Relaxed crystal structures

CaMgSe2 (R-3m), relaxed in r2SCAN:
{"group": "R-3m", "cell": {"a": 4.029, "c": 19.748}, "sites": [["Ca", "3a", 0, 0, 0], ["Mg", "3b", 0, 0, 0.5], ["Se", "6c", 0, 0, 0.2432]]}

ThMgPN (P4/nmm), relaxed in r2SCAN:
{"group": "P4/nmm", "origin": 2, "cell": {"a": 4.129, "c": 9.067}, "sites": [["Th", "2c", 0.25, 0.25, 0.1245], ["Mg", "2b", 0.75, 0.25, 0.5], ["P", "2c", 0.25, 0.25, 0.6676], ["N", "2a", 0.75, 0.25, 0]]}

BaMgPF (P4/nmm), relaxed in r2SCAN:
{"group": "P4/nmm", "origin": 2, "cell": {"a": 4.315, "c": 9.519}, "sites": [["Ba", "2c", 0.25, 0.25, 0.1598], ["Mg", "2b", 0.75, 0.25, 0.5], ["P", "2c", 0.25, 0.25, 0.6519], ["F", "2a", 0.75, 0.25, 0]]}

MgCdSe2 (P-4m2), relaxed in r2SCAN:
{"group": "P-4m2", "cell": {"a": 4.278, "c": 5.998}, "sites": [["Mg", "1a", 0, 0, 0], ["Cd", "1c", 0.5, 0.5, 0.5], ["Se", "2g", 0, 0.5, 0.2385]]}

MgZnSe2 (P-4m2), relaxed in r2SCAN:
{"group": "P-4m2", "cell": {"a": 4.094, "c": 5.83}, "sites": [["Mg", "1a", 0, 0, 0], ["Zn", "1c", 0.5, 0.5, 0.5], ["Se", "2g", 0, 0.5, 0.2622]]}

MgZnSe2 (P-4m2), relaxed in r2SCAN:
{"group": "P-4m2", "cell": {"a": 4.094, "c": 23.291}, "sites": [["Se", "1a", 0, 0, 0], ["Zn", "2g", 0, 0.5, 0.0592], ["Se", "2f", 0.5, 0.5, 0.1184], ["Zn", "2g", 0, 0.5, 0.8223], ["Se", "2e", 0, 0, 0.2371], ["Mg", "2g", 0, 0.5, 0.3027], ["Se", "2f", 0.5, 0.5, 0.3685], ["Mg", "2g", 0, 0.5, 0.5658], ["Se", "1d", 0, 0, 0.5]]}

MgSe (P63/mmc), relaxed in r2SCAN:
{"group": "P6_3/mmc", "cell": {"a": 3.84, "c": 6.405}, "sites": [["Mg", "2a", 0, 0, 0], ["Se", "2c", "1/3", "2/3", 0.25]]}

Mg2SeS (P4/mmm), relaxed in r2SCAN:
{"group": "P4/mmm", "cell": {"a": 3.775, "c": 15.983}, "sites": [["Se", "1a", 0, 0, 0], ["Mg", "1c", 0.5, 0.5, 0], ["Mg", "2g", 0, 0, 0.1756], ["Se", "2h", 0.5, 0.5, 0.1726], ["S", "2g", 0, 0, 0.3394], ["Mg", "2h", 0.5, 0.5, 0.3411], ["Mg", "1b", 0, 0, 0.5], ["S", "1d", 0.5, 0.5, 0.5]]}

MgSiP2 (I-42d), relaxed in HSEsol:
{"group": "I-42d", "cell": {"a": 5.705, "c": 10.076}, "sites": [["Mg", "4a", 0, 0, 0], ["Si", "4b", 0, 0, 0.5], ["P", "8d", 0.2932, 0.25, 0.125]]}

Mg4Cd4Se3S5 (P-4m2), relaxed in LAK:
{"group": "P-4m2", "cell": {"a": 4.194, "c": 23.469}, "sites": [["Se", "1a", 0, 0, 0], ["Cd", "2g", 0, 0.5, 0.0707], ["Se", "2f", 0.5, 0.5, 0.1414], ["Cd", "2g", 0, 0.5, 0.788], ["S", "2e", 0, 0, 0.2765], ["Mg", "2g", 0, 0.5, 0.3321], ["S", "2f", 0.5, 0.5, 0.3881], ["Mg", "2g", 0, 0.5, 0.556], ["S", "1d", 0, 0, 0.5]]}

Mg4Cd3Se2S5 (I-4m2), relaxed in r2SCAN:
{"group": "I-4m2", "cell": {"a": 4.129, "c": 40.452}, "sites": [["Cd", "2a", 0, 0, 0], ["Se", "4f", 0, 0.5, 0.0403], ["Cd", "4e", 0, 0, 0.5806], ["S", "4f", 0, 0.5, 0.8825], ["Mg", "4e", 0, 0, 0.1504], ["S", "4f", 0, 0.5, 0.1836], ["Mg", "4e", 0, 0, 0.7168], ["S", "2d", 0, 0.5, 0.75]]}
